Relaxed point defects in TaVB3 (Cmcm)

Each is one defect in a periodic cell, named by the atoms that it adds and removes. Nearby atoms may have rearranged, and its site needn't be the most stable one. Unless it was free, the lattice is the bulk crystal's, which may come from another functional.

Te in place of one V atom (B54Ta18TeV17), relaxed in r2SCAN:
90
Lattice="-9.5743 0 0 3.1914 0 -9.146 4.7872 -9.3562 0" pbc="T T T"
Ta -1.596 -7.996 -8.384
Ta 1.581 -8.022 -8.383
Ta 4.802 -8.022 -8.385
B 3.191 -6.371 -8.384
B -3.18 -6.117 -8.385
B -0.011 -6.117 -8.382
Te 3.191 -4.201 -8.384
V -3.112 -3.817 -8.383
V -0.079 -3.817 -8.384
B -1.596 -2.256 -8.384
B -4.712 -2.24 -8.385
B 1.521 -2.24 -8.383
B -4.783 -0.455 -8.385
B 1.591 -0.455 -8.383
B -1.596 -0.434 -8.384
B 0 -8.906 -6.859
B 6.382 -8.906 -6.858
B -3.182 -7.08 -6.86
B -0.01 -7.078 -6.858
V -1.596 -5.512 -6.858
Ta -6.384 -1.355 -6.859
B 3.192 -8.904 -6.845
B 3.192 -7.106 -6.831
V 1.553 -5.54 -6.841
V 4.831 -5.541 -6.845
B -4.686 -3.186 -6.834
B -1.596 -3.218 -6.846
B 1.496 -3.185 -6.832
Ta -3.166 -1.334 -6.846
Ta -0.024 -1.334 -6.844
Ta -1.597 -8.009 -5.34
Ta 1.596 -7.989 -5.326
Ta 4.788 -7.991 -5.327
B -3.182 -6.119 -5.33
B -0.009 -6.116 -5.326
B 3.192 -6.11 -5.331
V -3.179 -3.835 -5.32
V -0.016 -3.832 -5.319
V 3.196 -3.827 -5.289
B -4.781 -2.272 -5.331
B -1.596 -2.269 -5.325
B 1.59 -2.274 -5.327
B -4.781 -0.444 -5.337
B -1.597 -0.435 -5.321
B 1.589 -0.449 -5.331
B -3.191 -8.902 -3.811
B -0.001 -8.896 -3.816
B 3.193 -8.896 -3.806
B -3.191 -7.072 -3.811
B -0.004 -7.066 -3.809
B 3.196 -7.066 -3.813
V -4.781 -5.509 -3.819
V -1.602 -5.509 -3.803
V 1.596 -5.508 -3.811
B -4.778 -3.226 -3.814
B -1.605 -3.226 -3.808
B 1.596 -3.228 -3.811
Ta -6.381 -1.351 -3.817
Ta -0.002 -1.351 -3.805
Ta -3.191 -1.348 -3.811
Ta -1.596 -7.991 -2.294
Ta 1.595 -7.989 -2.295
Ta 4.789 -8.009 -2.281
B -3.201 -6.119 -2.292
B 0 -6.11 -2.291
B 3.201 -6.116 -2.296
V -6.367 -3.832 -2.303
V -3.204 -3.835 -2.302
V -0.005 -3.827 -2.332
B -4.787 -2.269 -2.296
B -1.602 -2.272 -2.29
B 1.602 -2.274 -2.294
B -7.972 -0.449 -2.29
B -4.786 -0.435 -2.301
B -1.602 -0.444 -2.285
B -3.191 -8.906 -0.764
B 0 -8.904 -0.777
B 3.191 -8.906 -0.762
B -3.201 -7.08 -0.762
B 0 -7.106 -0.791
B 3.201 -7.078 -0.764
V -4.787 -5.512 -0.764
V -1.639 -5.541 -0.777
V 1.638 -5.54 -0.781
B -4.786 -3.218 -0.775
B -1.696 -3.186 -0.788
B 1.695 -3.185 -0.789
Ta 0.001 -1.355 -0.763
Ta -6.358 -1.334 -0.778
Ta -3.217 -1.334 -0.776
